Relaxed surfaces of AlNiF7 (P21)

Miller indices refer to the conventional cell with roughly a = 6.9 Å, b = 5.0 Å, c = 12.3 Å, beta = 96.1°. A slab's termination, or an adsorbate's site, needn't be the most stable one. Unless it was free, the lattice is the bulk crystal's, which may come from another functional.

A (001) slab (4 Al, 28 F and 4 Ni atoms), relaxed in r2SCAN+rVV10:
36
Lattice="4.9985 0 0 0 6.8699 0 0 0 23.9892" pbc="T T F"
F 3.442 1.383 7.005
F 3.443 5.486 7.005
F 1.05 1.381 7.543
F 1.05 5.487 7.542
F 2.356 3.434 7.776
Ni 2.496 1.709 8.381
Ni 2.496 5.159 8.38
F 2.633 -0.001 9.003
F 4.03 2.11 9.333
F 4.029 4.759 9.334
F 1.533 2.107 9.904
F 1.531 4.761 9.903
F 0.116 0 10.297
Al 0.004 1.715 10.795
Al 0.004 5.155 10.795
F 4.91 3.435 11.299
F 3.518 1.364 11.743
F 3.517 5.506 11.742
F 1.018 1.364 12.247
F 1.018 5.506 12.246
F 2.41 3.435 12.69
Al 2.503 1.715 13.194
Al 2.503 5.155 13.195
F 2.615 0 13.692
F 4.031 2.108 14.086
F 4.032 4.763 14.085
F 1.53 2.111 14.656
F 1.53 4.76 14.656
F 0.134 0.001 14.986
Ni 4.995 1.711 15.609
Ni 4.996 5.161 15.609
F 4.855 3.435 16.213
F 3.549 1.382 16.447
F 3.549 5.488 16.446
F 0.944 1.384 16.984
F 0.943 5.487 16.984

A (001) slab (8 Al, 56 F and 8 Ni atoms), relaxed in r2SCAN+rVV10 with the first 42 atoms held:
72
Lattice="4.9985 0 0 0 6.8699 0 0 0 35.6119" pbc="T T F"
F 4.906 3.437 11.3
F 3.519 1.364 11.746
F 3.515 5.507 11.731
F 1.019 5.506 12.243
F 1.016 1.363 12.258
F 2.407 3.433 12.689
Al 2.504 1.715 13.2
Al 2.506 5.154 13.186
F 2.62 6.868 13.691
F 4.033 2.111 14.09
F 4.04 4.757 14.064
F 1.535 2.108 14.666
F 1.538 4.762 14.655
F 0.132 0.004 14.981
Ni 4.996 1.713 15.615
Ni 4.997 5.16 15.592
F 4.867 3.437 16.214
F 3.539 5.484 16.411
F 3.548 1.388 16.452
F 0.934 1.381 16.999
F 0.926 5.501 16.977
F 3.434 3.797 18.613
F 3.426 6.547 18.635
F 1.049 3.791 19.16
F 1.039 6.564 19.201
F 2.367 1.742 19.398
Ni 2.497 0.019 20.02
Ni 2.497 3.465 19.997
F 2.632 5.175 20.631
F 4.035 3.071 20.946
F 4.038 0.417 20.957
F 1.54 0.421 21.548
F 1.534 3.068 21.522
F 0.121 5.18 21.921
Al 0.006 0.024 22.426
Al 0.005 3.464 22.412
F 4.906 1.746 22.923
F 3.515 3.816 23.354
F 3.519 6.542 23.369
F 1.019 3.814 23.866
F 1.016 6.541 23.881
F 2.407 1.741 24.312
F 3.443 1.384 7.006
F 3.443 5.486 7.001
F 1.05 1.383 7.546
F 1.051 5.489 7.539
F 2.357 3.435 7.775
Ni 2.497 1.711 8.383
Ni 2.497 5.161 8.377
F 2.635 0 9.002
F 4.031 2.109 9.337
F 4.032 4.761 9.328
F 1.535 2.107 9.91
F 1.533 4.762 9.901
F 0.119 0.002 10.299
Al 0.005 1.715 10.801
Al 0.004 5.155 10.791
Al 2.504 0.023 24.821
Al 2.504 3.463 24.811
F 2.618 5.177 25.313
F 4.032 0.416 25.711
F 4.034 3.071 25.702
F 1.533 0.417 26.284
F 1.532 3.069 26.275
F 0.136 5.178 26.61
Ni 4.997 0.018 27.235
Ni 4.996 3.468 27.229
F 4.857 1.743 27.836
F 3.55 3.795 28.066
F 3.551 6.56 28.073
F 0.943 3.794 28.606
F 0.943 6.562 28.611
